Relaxed structures from a DFT study of an ordered monolayer of the phosphonic acid C12H11O3P (R-PO(OH)2 → RPO3H* + ½ H2, R = biphenyl-4-yl) on bare Cu(100)

They can include metastable forms, forms that only their symmetry keeps from distorting, and reference structures, such as a clean host or a free molecule. Many lattices were held, and may come from another functional. Learned potentials proposed many of the starting structures, and made any amorphous part.

A slab (24 C, 24 Cu, 20 H, 6 O and 2 P atoms), relaxed in rev-vdW-DF2 with the first 12 atoms held:
76
Lattice="5.035 0 0 0 7.5525 0 0 0 36" pbc="T T F"
Cu 1.259 1.259 1
Cu 3.776 1.259 1
Cu 1.259 3.776 1
Cu 3.776 3.776 1
Cu 1.259 6.294 1
Cu 3.776 6.294 1
Cu 0 0 2.78
Cu 2.518 0 2.78
Cu 0 2.518 2.78
Cu 2.518 2.518 2.78
Cu 0 5.035 2.78
Cu 2.518 5.035 2.78
Cu 1.26 1.263 4.635
Cu 3.785 1.262 4.634
Cu 1.238 3.765 4.643
Cu 3.79 3.773 4.646
Cu 1.257 6.298 4.604
Cu 3.771 6.299 4.611
Cu 5.031 0.005 6.413
Cu 2.543 0.063 6.41
Cu 2.52 2.558 6.434
Cu 2.522 5.029 6.367
Cu 5.021 5 6.446
Cu 0.014 2.481 6.515
O 0.1 6.414 8.083
O 2.261 5.116 8.339
O 2.329 0.056 8.455
O 5.009 1.791 8.53
H 2.286 1.427 8.759
O 2.548 2.452 8.835
P 1.47 6.366 8.793
H 3.509 4.691 8.854
O 4.351 4.152 9.196
P 4.037 2.629 9.326
C 1.312 6.254 10.579
H 4.471 7.311 10.693
H 3.166 5.145 10.816
C 4.012 2.368 11.11
H 2.13 1.289 11.175
C 2.32 5.616 11.316
C 0.237 6.833 11.261
H 0.803 3.496 11.398
C 2.932 1.752 11.756
C 5.012 2.972 11.884
C 2.264 5.579 12.706
C 0.187 6.794 12.655
C 2.852 1.75 13.149
H 4.386 7.267 13.172
C 4.94 2.939 13.274
H 3.055 5.061 13.256
C 1.203 6.176 13.398
H 1.995 1.276 13.631
C 3.854 2.343 13.932
H 0.691 3.421 13.857
C 1.179 6.158 14.882
H 4.35 5.075 15.042
H 3.047 7.229 15.087
C 3.781 2.343 15.418
H 1.947 3.492 15.535
C 0.134 5.546 15.588
C 2.222 6.746 15.614
H 0.572 1.21 15.669
C 2.728 2.975 16.096
C 4.783 1.717 16.175
C 0.138 5.508 16.983
C 2.209 6.743 17.008
C 2.68 2.979 17.491
H 4.362 4.998 17.505
H 3.019 7.234 17.55
C 4.73 1.716 17.569
C 1.171 6.115 17.697
H 1.854 3.484 17.992
H 0.484 1.215 18.131
C 3.678 2.348 18.234
H 1.168 6.096 18.791
H 3.637 2.35 19.326

A slab (24 C, 24 Cu, 20 H, 6 O and 2 P atoms), relaxed in rev-vdW-DF2 with the first 12 atoms held:
76
Lattice="5.035 0 0 0 7.5525 0 0 0 36" pbc="T T F"
Cu 1.259 1.259 1
Cu 3.776 1.259 1
Cu 1.259 3.776 1
Cu 3.776 3.776 1
Cu 1.259 6.294 1
Cu 3.776 6.294 1
Cu 0 0 2.78
Cu 2.518 0 2.78
Cu 0 2.518 2.78
Cu 2.518 2.518 2.78
Cu 0 5.035 2.78
Cu 2.518 5.035 2.78
Cu 1.231 3.771 4.597
Cu 3.751 3.77 4.627
Cu 1.247 6.312 4.64
Cu 3.777 6.298 4.594
Cu 1.294 1.253 4.662
Cu 3.825 1.252 4.671
Cu 0.004 2.684 6.437
Cu 2.414 4.876 6.398
Cu 4.965 5.209 6.407
Cu 2.607 7.416 6.421
Cu 2.546 2.395 6.481
Cu 0.107 0.165 6.594
O 2.363 4.619 8.39
O 2.948 7.092 8.384
O 0.122 2.972 8.462
O 0.348 0.461 8.612
O 4.783 5.392 8.593
H 5.028 4.377 8.698
H 2.814 0.968 8.759
O 2.423 1.926 8.795
P 3.254 5.708 8.948
P 0.854 1.794 9.109
C 3.182 5.754 10.738
C 0.724 1.931 10.897
H 3.894 3.029 10.9
H 1.33 4.651 10.898
H 5.026 6.865 10.893
H 2.57 0.847 11.24
C 2.124 5.167 11.442
C 4.203 6.405 11.444
C 4.682 2.583 11.513
C 1.722 1.362 11.698
C 2.085 5.241 12.834
C 4.164 6.464 12.834
C 4.613 2.663 12.906
C 1.657 1.462 13.083
H 3.774 3.187 13.368
H 1.257 4.773 13.371
H 4.961 6.984 13.369
C 3.105 5.885 13.55
H 2.452 1.021 13.687
C 0.584 2.109 13.712
C 3.075 5.955 15.033
H 1.213 7.05 15.134
C 0.546 2.199 15.195
H 2.394 3.314 15.328
H 4.928 4.869 15.297
H 3.74 1.083 15.428
C 2.027 6.599 15.704
C 4.107 5.389 15.796
C 4.544 1.616 15.938
C 1.578 2.85 15.886
C 2.019 6.694 17.096
C 4.087 5.459 17.189
C 4.543 1.681 17.332
C 1.57 2.928 17.279
H 1.203 7.225 17.588
H 2.379 3.454 17.787
H 4.894 4.997 17.757
C 3.047 6.12 17.843
H 3.731 1.209 17.885
C 0.536 2.34 18.007
H 3.039 6.188 18.935
H 0.53 2.394 19.099

A slab (24 C, 24 Cu, 20 H, 6 O and 2 P atoms), relaxed in rev-vdW-DF2 with the first 12 atoms held:
76
Lattice="5.035 0 0 0 7.5525 0 0 0 36" pbc="T T F"
Cu 1.259 1.259 1
Cu 3.776 1.259 1
Cu 1.259 3.776 1
Cu 3.776 3.776 1
Cu 1.259 6.294 1
Cu 3.776 6.294 1
Cu 0 0 2.78
Cu 2.518 0 2.78
Cu 0 2.518 2.78
Cu 2.518 2.518 2.78
Cu 0 5.035 2.78
Cu 2.518 5.035 2.78
Cu 1.265 1.249 4.597
Cu 3.784 1.265 4.638
Cu 1.26 3.794 4.635
Cu 3.777 3.764 4.645
Cu 1.244 6.289 4.643
Cu 3.774 6.294 4.615
Cu 2.516 0.037 6.385
Cu 0.015 2.48 6.405
Cu 2.464 5.059 6.431
Cu 0.007 7.542 6.447
Cu 2.568 2.535 6.455
Cu 5.026 5.01 6.464
O 1.366 2.289 8.05
O 3.554 5.23 8.159
O 4.975 7.342 8.515
O 2.506 7.472 8.622
H 3.74 3.796 8.782
H 1.53 7.201 8.76
O 4.177 2.913 9.02
O 1.034 4.648 9.017
P 3.757 6.536 8.96
P 0.725 3.179 9.14
H 2.918 1.551 10.602
C 3.801 6.288 10.737
C 1.054 2.618 10.827
H 1.946 5.184 10.815
H 0.623 7.376 10.999
C 2.159 1.902 11.303
H 4.258 3.616 11.402
C 2.774 5.596 11.396
C 4.863 6.811 11.488
C 0.095 3.063 11.748
C 2.297 1.651 12.675
C 2.82 5.424 12.778
C 4.908 6.616 12.868
H 3.159 1.078 13.026
C 0.229 2.798 13.101
H 2.023 4.857 13.265
H 0.713 7.024 13.432
C 3.888 5.924 13.538
C 1.34 2.104 13.597
H 4.494 3.148 13.789
H 0.772 4.645 15.009
C 3.931 5.721 15.011
H 4.595 0.785 15.133
C 1.425 1.876 15.064
H 3.261 2.982 15.374
H 2.078 6.774 15.384
C 4.99 5.031 15.619
C 0.392 1.184 15.717
C 2.466 2.4 15.843
C 2.901 6.21 15.828
C 5.001 4.802 16.994
C 0.413 0.993 17.097
C 2.477 2.228 17.228
C 2.927 6.009 17.208
H 0.786 4.23 17.432
H 4.64 0.432 17.57
H 3.293 2.658 17.81
C 3.972 5.296 17.796
H 2.119 6.411 17.82
C 1.456 1.519 17.86
H 1.473 1.378 18.944
H 3.983 5.123 18.876

A slab (24 C, 28 Cu, 20 H, 6 O and 2 P atoms), relaxed in rev-vdW-DF2 with the first 14 atoms held:
80
Lattice="-7.5525 2.5175 0 -2.5175 -5.035 0 0 0 36" pbc="T T F"
Cu -3.776 -3.776 1
Cu -8.811 -1.259 1
Cu -6.294 -1.259 1
Cu -3.776 -1.259 1
Cu -1.259 -1.259 1
Cu -6.294 1.259 1
Cu -3.776 1.259 1
Cu -7.553 -2.517 2.78
Cu -5.035 -2.518 2.78
Cu -2.518 -2.518 2.78
Cu -7.553 0 2.78
Cu -5.035 0 2.78
Cu -2.518 0 2.78
Cu 0 0 2.78
Cu -6.307 -3.764 4.621
Cu -3.762 -3.756 4.627
Cu -3.79 -1.263 4.639
Cu -1.242 -1.271 4.63
Cu -8.82 -1.264 4.659
Cu -6.285 -1.251 4.666
Cu -6.301 1.242 4.659
Cu -2.511 0.02 6.329
Cu -7.606 -2.548 6.4
Cu -2.557 -5.004 6.488
Cu -5.034 -2.522 6.465
Cu -2.507 -2.486 6.452
Cu -7.495 -0.026 6.468
Cu -4.975 -0.02 6.533
O -5.156 -2.737 8.441
O -0.631 -0.081 8.421
O -7.721 -2.619 8.561
O -2.455 -1.885 8.649
O -7.619 -0.089 8.568
O -4.142 0.167 8.598
H -7.701 -1.595 8.72
H -3.148 -1.139 8.735
P -6.387 -3.415 9.014
P -0.944 -1.435 9.029
H -4.678 -1.846 10.749
H -3.383 -4.193 10.794
C -6.36 -3.2 10.796
C -0.925 -1.314 10.815
H -8.51 -0.94 11.178
H -5.559 0.566 11.166
C -5.431 -2.327 11.38
C -0.927 -0.052 11.421
C -8.532 0.059 11.626
C -4.816 1.236 11.608
C -5.473 -2.069 12.747
C -1.02 0.062 12.805
C -8.626 0.182 13.009
C -4.854 1.504 12.974
H -3.549 -3.97 13.231
H -4.73 -1.381 13.155
C -6.445 -2.658 13.581
C -1.119 -1.071 13.636
H -8.673 -0.733 13.602
H -5.638 1.025 13.563
C -6.495 -2.364 15.038
H -3.885 -3.795 15.118
H -4.727 -1.086 15.073
C -1.286 -0.935 15.108
H -5.759 1.483 15.444
H -8.805 -0.552 15.542
C -5.537 -1.533 15.655
C -1.406 0.33 15.717
C -7.498 -2.911 15.863
C -1.352 -2.063 15.95
C -5.574 -1.272 17.024
C -1.589 0.462 17.091
C -7.534 -2.654 17.232
C -1.539 -1.932 17.324
H -4.206 -3.574 17.521
H -4.807 -0.628 17.462
C -6.571 -1.834 17.823
H -5.816 1.939 17.834
H -1.59 -2.832 17.941
C -1.66 -0.669 17.906
H -6.599 -1.631 18.896
H -1.811 -0.567 18.984

A slab (24 C, 28 Cu, 20 H, 6 O and 2 P atoms), relaxed in rev-vdW-DF2 with the first 14 atoms held:
80
Lattice="-7.5525 2.5175 0 -2.5175 -5.035 0 0 0 36" pbc="T T F"
Cu -3.776 -3.776 1
Cu -8.811 -1.259 1
Cu -6.294 -1.259 1
Cu -3.776 -1.259 1
Cu -1.259 -1.259 1
Cu -6.294 1.259 1
Cu -3.776 1.259 1
Cu -7.553 -2.517 2.78
Cu -5.035 -2.518 2.78
Cu -2.518 -2.518 2.78
Cu -7.553 0 2.78
Cu -5.035 0 2.78
Cu -2.518 0 2.78
Cu 0 0 2.78
Cu -6.293 -3.765 4.634
Cu -3.768 -1.273 4.619
Cu -3.786 -3.784 4.654
Cu -6.309 -1.262 4.652
Cu -1.244 -1.251 4.66
Cu -8.796 -1.25 4.663
Cu -6.307 1.262 4.653
Cu -2.462 -2.498 6.405
Cu -5.027 -0.015 6.367
Cu -2.572 -4.995 6.462
Cu -7.579 -2.526 6.461
Cu -5.043 -2.537 6.45
Cu -2.549 -0.006 6.481
Cu -7.511 -0.014 6.554
O -4.986 -2.38 8.436
O -3.616 -0.157 8.358
O -2.53 -4.879 8.519
O -7.028 0.138 8.556
O -7.7 -3.09 8.677
H -4.509 1.182 8.711
H -2.489 -3.354 8.816
O -2.448 -2.324 8.75
P -3.839 -1.552 8.984
P -6.695 1.525 9.068
H -5.665 -2.791 10.83
C -4.055 -1.362 10.752
H -7.73 -1.903 10.949
C -6.77 1.638 10.856
H -2.478 0.1 10.985
H -8.379 0.218 11.096
C -5.025 -2.127 11.413
C -8.477 -2.462 11.516
C -3.254 -0.48 11.491
C -7.722 0.931 11.599
C -5.178 -2.022 12.791
C -8.633 -2.23 12.878
C -3.425 -0.367 12.869
C -7.867 1.167 12.964
H -5.95 -2.607 13.293
H -7.993 -1.48 13.342
H -2.773 0.298 13.439
H -1.082 -1.909 13.501
C -4.386 -1.14 13.543
C -7.084 2.123 13.638
C -4.58 -1.034 15.006
H -4.566 1.127 15.029
C -7.277 2.415 15.082
H -4.631 -3.176 15.337
H -8.031 -1.355 15.295
H -1.546 -1.278 15.302
C -4.652 0.221 15.633
C -4.724 -2.188 15.796
C -8.901 -1.793 15.792
C -0.808 -0.647 15.8
C -4.884 0.321 17.004
C -4.946 -2.087 17.17
C -9.073 -1.535 17.15
C -0.977 -0.396 17.162
H -4.968 1.308 17.464
H -8.352 -0.893 17.665
H -1.834 -0.836 17.68
C -2.59 -4.618 17.847
H -5.046 -2.997 17.764
C -5.033 -0.832 17.777
H -2.721 -4.42 18.914
H -5.218 -0.752 18.852

A slab (24 C, 28 Cu, 20 H, 6 O and 2 P atoms), relaxed in rev-vdW-DF2 with the first 14 atoms held:
80
Lattice="-7.5525 2.5175 0 -2.5175 -5.035 0 0 0 36" pbc="T T F"
Cu -3.776 -3.776 1
Cu -8.811 -1.259 1
Cu -6.294 -1.259 1
Cu -3.776 -1.259 1
Cu -1.259 -1.259 1
Cu -6.294 1.259 1
Cu -3.776 1.259 1
Cu -7.553 -2.517 2.78
Cu -5.035 -2.518 2.78
Cu -2.518 -2.518 2.78
Cu -7.553 0 2.78
Cu -5.035 0 2.78
Cu -2.518 0 2.78
Cu 0 0 2.78
Cu -6.294 -3.762 4.627
Cu -3.759 -3.774 4.626
Cu -6.319 -1.251 4.632
Cu -3.759 -1.275 4.621
Cu -1.24 -1.288 4.642
Cu -8.811 -1.256 4.691
Cu -6.299 1.286 4.652
Cu -5.072 -2.49 6.409
Cu -4.981 -0.023 6.367
Cu -2.535 0.016 6.386
Cu -2.534 -5.026 6.475
Cu -7.575 -2.54 6.515
Cu -2.569 -2.534 6.486
Cu -7.455 -0.024 6.498
O -1.387 -0.103 8.167
O -2.385 -2.451 8.462
O -7.677 -2.332 8.521
O -7.384 0.471 8.496
H -4.735 -4.085 8.744
O -5.344 -3.253 8.938
P -1.242 -1.524 8.86
H -5.871 0.258 9.001
O -4.865 0.245 9.206
P -6.857 -3.295 9.343
H -9.685 -2.381 10.557
C -1.31 -1.21 10.625
H -7.005 -0.734 10.721
H -3.038 -2.451 11.006
C -6.88 -2.862 11.08
C -0.358 -0.353 11.196
C -2.277 -1.801 11.449
C -6.898 -1.518 11.473
H -4.232 0.127 11.771
C -4.241 1.18 12.061
C -0.359 -0.113 12.566
C -2.274 -1.551 12.821
C -6.786 -1.177 12.818
H -9.663 -1.963 12.962
H -6.811 -0.118 13.076
C -6.638 -3.507 13.403
H -3.051 -2.026 13.427
C -1.317 -0.704 13.417
C -6.638 -2.16 13.819
H -4.012 0.724 14.132
H -9.617 -1.672 14.858
C -1.306 -0.441 14.881
H -6.553 0.364 14.94
C -6.491 -1.791 15.252
H -3.05 -1.664 15.35
C -2.842 -4.652 15.47
C -2.262 -1.017 15.743
C -6.472 -0.444 15.669
H -3.85 1.202 15.99
C -6.37 -2.776 16.251
C -2.813 -4.419 16.844
C -6.356 -0.103 17.016
C -2.234 -0.786 17.118
H -2.028 -3.781 17.258
H -6.351 0.951 17.298
C -6.252 -2.435 17.597
H -2.998 -1.249 17.749
C -1.251 0.032 17.678
C -6.248 -1.096 17.991
H -6.161 -3.23 18.341
H -1.227 0.211 18.755
H -6.164 -0.827 19.047

A slab (24 C, 32 Cu, 20 H, 6 O and 2 P atoms), relaxed in rev-vdW-DF2 with the first 16 atoms held:
84
Lattice="-5.035 5.035 0 -5.035 -5.035 0 0 0 36" pbc="T T F"
Cu -3.776 -3.776 1
Cu -6.294 -1.259 1
Cu -3.776 -1.259 1
Cu -1.259 -1.259 1
Cu -6.294 1.259 1
Cu -3.776 1.259 1
Cu -1.259 1.259 1
Cu -3.776 3.776 1
Cu -5.035 -2.518 2.78
Cu -2.518 -2.518 2.78
Cu -7.553 0 2.78
Cu -5.035 0 2.78
Cu -2.518 0 2.78
Cu 0 0 2.78
Cu -5.035 2.518 2.78
Cu -2.518 2.518 2.78
Cu -6.287 -1.263 4.621
Cu -3.799 -1.258 4.64
Cu -8.81 -1.237 4.643
Cu -3.782 1.249 4.637
Cu -1.266 1.247 4.614
Cu -8.807 1.25 4.618
Cu -6.281 1.264 4.612
Cu -6.282 3.784 4.634
Cu -7.539 -2.511 6.369
Cu -10.053 0.007 6.445
Cu -5.043 -0.017 6.447
Cu -7.556 2.505 6.358
Cu -5.025 -2.511 6.467
Cu -7.558 -0.004 6.47
Cu -2.563 -0.039 6.454
Cu -4.999 2.562 6.455
O -5.251 -3.787 8.178
O -6.284 0.218 8.184
O -2.376 -0.155 8.553
O -4.881 2.377 8.555
H -2.274 -1.666 8.919
H -3.371 2.277 8.912
O -7.379 -2.681 8.951
P -1.484 1.013 9.01
P -6.046 1.484 9.017
O -7.386 2.345 8.974
H -3.98 -3.679 10.391
H -6.37 -1.059 10.4
C -0.985 0.711 10.706
C -5.735 0.984 10.712
C -4.697 -4.088 11.108
C -5.963 -0.34 11.117
H -2.935 -0.026 11.315
H -5.008 2.938 11.32
C -1.908 0.188 11.626
C -5.215 1.909 11.632
C -5.671 -0.73 12.423
C -9.34 0.658 12.415
H -5.865 -1.765 12.722
H -8.305 0.856 12.712
C -1.509 -0.094 12.929
C -4.929 1.512 12.934
C -0.183 0.13 13.348
C -5.146 0.186 13.355
H -2.227 -0.536 13.623
H -4.489 2.234 13.627
H -4.307 -2.268 14.195
H -7.795 -0.695 14.185
C -9.836 -0.208 14.728
C -4.803 -0.228 14.735
C -4.386 -1.545 15.011
C -8.517 -0.617 15.001
H -1.705 0.193 15.621
H -5.209 1.711 15.626
C -0.68 -0.146 15.796
C -4.865 0.688 15.802
C -4.042 -1.934 16.305
C -8.123 -0.954 16.297
H -3.712 -2.96 16.491
H -7.095 -1.278 16.482
C -4.523 0.297 17.097
C -5.32 4.553 17.091
C -9.042 -0.886 17.347
C -4.111 -1.014 17.354
H -1.011 -0.417 17.905
H -4.588 1.024 17.91
H -3.846 -1.318 18.37
H -8.734 -1.146 18.363

A slab (24 C, 32 Cu, 20 H, 6 O and 2 P atoms), relaxed in rev-vdW-DF2 with the first 16 atoms held:
84
Lattice="-5.035 5.035 0 -5.035 -5.035 0 0 0 36" pbc="T T F"
Cu -3.776 -3.776 1
Cu -6.294 -1.259 1
Cu -3.776 -1.259 1
Cu -1.259 -1.259 1
Cu -6.294 1.259 1
Cu -3.776 1.259 1
Cu -1.259 1.259 1
Cu -3.776 3.776 1
Cu -5.035 -2.518 2.78
Cu -2.518 -2.518 2.78
Cu -7.553 0 2.78
Cu -5.035 0 2.78
Cu -2.518 0 2.78
Cu 0 0 2.78
Cu -5.035 2.518 2.78
Cu -2.518 2.518 2.78
Cu -3.802 -3.771 4.583
Cu -3.789 -1.229 4.601
Cu -1.241 -1.227 4.6
Cu -6.264 1.219 4.613
Cu -3.765 3.749 4.629
Cu -6.315 -3.753 4.678
Cu -6.313 -1.273 4.65
Cu -3.756 1.251 4.681
Cu -7.557 2.494 6.259
Cu -5.021 -4.985 6.385
Cu -7.535 0.023 6.411
Cu -5.091 2.498 6.409
Cu -5.025 -2.493 6.455
Cu -5.035 0.02 6.493
Cu -2.478 -0.042 6.501
Cu -2.525 2.481 6.562
O -4.869 -1.264 8.21
O -8.889 0.008 8.187
O -2.385 -0.671 8.516
O -2.775 2.74 8.588
O -5.287 2.974 8.608
H -6.148 3.573 8.637
H -8.604 1.365 8.881
P -3.895 3.683 8.962
P -3.628 -1.376 9.115
O -3.26 -2.872 9.439
H -2.922 1.161 10.441
C -9.011 -0.937 10.702
C -3.913 -0.734 10.768
H -6.999 -0.121 10.768
H -6.006 3.376 10.967
C -3.437 0.524 11.166
C -7.928 -0.291 11.321
H -4.927 -2.543 11.407
C -5.164 3.905 11.421
C -4.552 -1.56 11.708
C -3.584 0.937 12.491
C -8.044 0.166 12.631
C -5.274 4.369 12.728
H -3.18 1.909 12.792
C -4.687 -1.145 13.028
H -7.2 0.694 13.085
H -1.169 -0.846 13.274
C -9.238 -0.003 13.357
C -4.193 0.105 13.449
H -5.192 -1.797 13.745
H -4.568 2.612 14.443
H -1.435 0.83 14.617
C -9.37 0.467 14.754
C -4.309 0.509 14.869
C -4.497 1.856 15.226
C -5.593 -4.199 15.269
H -7.269 0.222 15.252
C -8.257 0.522 15.613
H -4.064 -1.501 15.653
C -4.242 -0.45 15.897
C -5.739 -3.808 16.599
C -4.628 2.235 16.562
H -4.787 3.288 16.812
C -8.403 0.914 16.945
H -1.693 1.509 16.97
C -4.368 -0.071 17.233
C -4.627 -3.777 17.445
H -7.524 0.937 17.593
C -4.564 1.271 17.572
H -4.302 -0.832 18.014
H -4.741 -3.482 18.491
H -4.663 1.566 18.62

A slab (24 C, 32 Cu, 20 H, 6 O and 2 P atoms), relaxed in rev-vdW-DF2 with the first 16 atoms held:
84
Lattice="-7.5525 5.035 0 -2.5175 -5.035 0 0 0 36" pbc="T T F"
Cu -3.776 -3.776 1
Cu -6.294 -1.259 1
Cu -3.776 -1.259 1
Cu -1.259 -1.259 1
Cu -8.811 1.259 1
Cu -6.294 1.259 1
Cu -3.776 1.259 1
Cu -6.294 3.776 1
Cu -5.035 -2.518 2.78
Cu -2.517 -2.518 2.78
Cu -7.552 0 2.78
Cu -5.035 0 2.78
Cu -2.518 0 2.78
Cu 0 0 2.78
Cu -7.552 2.518 2.78
Cu -5.035 2.518 2.78
Cu -3.785 -3.766 4.609
Cu -6.29 -1.267 4.607
Cu -3.777 -1.253 4.644
Cu -1.255 -1.267 4.607
Cu -8.805 1.248 4.643
Cu -3.77 1.249 4.643
Cu -6.302 1.269 4.61
Cu -6.295 3.782 4.644
Cu -2.489 -2.545 6.385
Cu -7.601 0.013 6.435
Cu -5.057 0.006 6.419
Cu -2.566 0.013 6.434
Cu -0.023 0.005 6.419
Cu -5.006 2.49 6.386
Cu -4.995 -2.516 6.458
Cu -7.514 2.52 6.459
O -6.443 -0.069 8.179
O -1.412 -0.072 8.179
O -2.444 -2.406 8.619
O -4.961 2.635 8.622
O -5.011 -2.157 8.662
O -7.529 2.877 8.66
H -3.422 -2.154 8.781
H -5.939 2.886 8.782
P -6.285 -1.373 8.968
P -1.252 -1.377 8.966
H -3.94 -3.922 10.476
H -6.446 1.121 10.468
C -6.482 -1.024 10.716
C -1.453 -1.034 10.715
C -6.548 0.298 11.18
C -1.525 0.286 11.184
H -9.11 1.905 11.258
H -4.072 1.917 11.268
C -6.651 -2.084 11.62
C -1.624 -2.098 11.614
C -1.781 0.532 12.533
C -6.797 0.55 12.529
H -4.386 -3.472 12.884
H -6.881 1.583 12.876
C -6.921 -1.824 12.96
C -1.9 -1.845 12.954
C -7.018 -0.502 13.432
C -2.003 -0.525 13.43
H -2.031 -2.68 13.647
H -4.533 2.378 13.657
H -4.082 -1.599 14.791
C -2.382 -0.261 14.836
C -7.393 -0.231 14.837
H -6.576 3.466 14.8
H -3.303 -3.888 15.21
H -5.795 1.178 15.204
C -8.496 -0.887 15.411
C -3.485 -0.92 15.406
C -6.674 0.683 15.623
C -1.664 0.65 15.626
C -3.855 -0.677 16.728
C -8.865 -0.637 16.733
C -7.034 0.92 16.949
C -2.025 0.882 16.953
H -4.735 -1.174 17.141
H -7.227 3.901 17.148
C -3.124 0.221 17.509
C -8.132 0.263 17.509
H -3.951 -3.462 17.558
H -6.441 1.613 17.55
H -3.41 0.408 18.547
H -8.42 0.455 18.545

A slab (32 Cu atoms), relaxed in rev-vdW-DF2 with the first 16 atoms held:
32
Lattice="-5.035 5.035 0 -5.035 -5.035 0 0 0 36" pbc="T T F"
Cu -3.776 -3.776 1
Cu -6.294 -1.259 1
Cu -3.776 -1.259 1
Cu -1.259 -1.259 1
Cu -6.294 1.259 1
Cu -3.776 1.259 1
Cu -1.259 1.259 1
Cu -3.776 3.776 1
Cu -5.035 -2.518 2.78
Cu -2.518 -2.518 2.78
Cu -7.553 0 2.78
Cu -5.035 0 2.78
Cu -2.518 0 2.78
Cu 0 0 2.78
Cu -5.035 2.518 2.78
Cu -2.518 2.518 2.78
Cu -3.776 -3.776 4.62
Cu -6.294 -1.259 4.62
Cu -3.776 -1.259 4.62
Cu -1.259 -1.259 4.62
Cu -6.294 1.259 4.62
Cu -3.776 1.259 4.62
Cu -1.259 1.259 4.62
Cu -3.776 3.776 4.62
Cu -5.033 -2.516 6.41
Cu -7.555 -0.002 6.41
Cu -5.037 0.002 6.41
Cu -2.52 -0.002 6.41
Cu -0.002 0.002 6.409
Cu -7.551 2.516 6.409
Cu -5.033 2.519 6.411
Cu -2.515 2.516 6.409
